Relaxed crystal structures

Sr2Ga3Ge (Fmmm), relaxed in r2SCAN:
{"group": "Fmmm", "cell": {"a": 8.566, "b": 9.512, "c": 14.837}, "sites": [["Sr", "8f", 0.25, 0.25, 0.25], ["Sr", "8h", 0, 0.2436, 0], ["Ga", "8i", 0, 0, 0.3346], ["Ga", "16n", 0.2477, 0, 0.4171], ["Ge", "8i", 0, 0, 0.1672]]}

Sr2Ge (Pnma), relaxed in r2SCAN:
{"group": "Pnma", "cell": {"a": 8.16, "b": 5.168, "c": 9.584}, "sites": [["Sr", "4c", 0.5176, 0.25, 0.6736], ["Sr", "4c", 0.6503, 0.25, 0.0793], ["Ge", "4c", 0.2533, 0.25, 0.1004]]}

Sr2Ga (Pnma), relaxed in r2SCAN:
{"group": "Pnma", "cell": {"a": 7.813, "b": 5.454, "c": 10.115}, "sites": [["Sr", "4c", 0.522, 0.25, 0.6795], ["Sr", "4c", 0.6516, 0.25, 0.0757], ["Ga", "4c", 0.2413, 0.25, 0.1065]]}

Sr2Ge (Fm-3m), relaxed in r2SCAN-L:
{"group": "Fm-3m", "cell": {"a": 7.641}, "sites": [["Sr", "8c", 0.25, 0.25, 0.25], ["Ge", "4a", 0, 0, 0]]}

Sr5Ge3 (I4/mcm), relaxed in r2SCAN:
{"group": "I4/mcm", "cell": {"a": 8.159, "c": 15.805}, "sites": [["Sr", "4c", 0, 0, 0], ["Sr", "16l", 0.1796, 0.6796, 0.1393], ["Ge", "4a", 0, 0, 0.25], ["Ge", "8h", 0.387, 0.887, 0]]}

Sr5Ga2Ge (I4/mcm), relaxed in r2SCAN:
{"group": "I4/mcm", "cell": {"a": 8.262, "c": 15.976}, "sites": [["Sr", "4c", 0, 0, 0], ["Sr", "16l", 0.1803, 0.6803, 0.145], ["Ge", "4a", 0, 0, 0.25], ["Ga", "8h", 0.395, 0.895, 0]]}

Sr3Ge2 (P4/mbm), relaxed in r2SCAN:
{"group": "P4/mbm", "cell": {"a": 8.199, "c": 4.806}, "sites": [["Sr", "2a", 0, 0, 0], ["Sr", "4h", 0.1694, 0.6694, 0.5], ["Ge", "4g", 0.3898, 0.8898, 0]]}

Sr5Ge3 (P4/ncc), relaxed in r2SCAN:
{"group": "P4/ncc", "origin": 2, "cell": {"a": 8.157, "c": 15.812}, "sites": [["Sr", "4c", 0.25, 0.25, 0.2559], ["Sr", "16g", 0.4325, 0.9268, 0.3894], ["Ge", "4c", 0.25, 0.25, 0.4979], ["Ge", "8f", 0.1371, 0.8629, 0.25]]}

Sr2Ge (P-62m), relaxed in r2SCAN-L:
{"group": "P-62m", "cell": {"a": 8.396, "c": 4.946}, "sites": [["Sr", "3f", 0.2589, 0, 0], ["Sr", "3g", 0.5851, 0, 0.5], ["Ge", "1b", 0, 0, 0.5], ["Ge", "2c", "1/3", "2/3", 0]]}

Sr20Ge11 (Amm2), relaxed in r2SCAN:
{"group": "Amm2", "cell": {"a": 15.74, "b": 11.548, "c": 11.535}, "sites": [["Sr", "4d", 0, 0.2619, 0.257], ["Sr", "4e", 0.5, 0.2487, 0.25], ["Sr", "4c", 0.1426, 0, 0.6787], ["Sr", "4c", 0.1478, 0, 0.3364], ["Sr", "8f", 0.1462, 0.1836, 0.9974], ["Sr", "4c", 0.3589, 0, 0.1761], ["Sr", "4c", 0.3594, 0, 0.8223], ["Sr", "8f", 0.3604, 0.3243, 0.0005], ["Ge", "8f", 0.2438, 0.2463, 0.2489], ["Ge", "2a", 0, 0, 0.9087], ["Ge", "4d", 0, 0.3858, -0.0019], ["Ge", "2b", 0.5, 0, 0.3862], ["Ge", "2b", 0.5, 0, 0.6147], ["Ge", "4e", 0.5, 0.1138, -0.0011]]}

Sr10GaGe5 (I422), relaxed in r2SCAN:
{"group": "I422", "cell": {"a": 8.195, "c": 15.916}, "sites": [["Sr", "4e", 0, 0, 0.2408], ["Sr", "16k", 0.1703, 0.6847, 0.3901], ["Ga", "2a", 0, 0, 0], ["Ge", "2b", 0, 0, 0.5], ["Ge", "8j", 0.3877, 0.8877, 0.25]]}

Sr5Ge2 (C2/c), relaxed in r2SCAN:
{"group": "C2/c", "cell": {"a": 17.595, "b": 7.444, "c": 8.173, "beta": 95.5}, "sites": [["Sr", "8f", 0.0896, 0.1229, 0.4231], ["Sr", "8f", 0.2202, 0.5586, 0.3177], ["Sr", "4e", 0, 0.5586, 0.25], ["Ge", "8f", 0.1048, 0.2744, 0.0604]]}
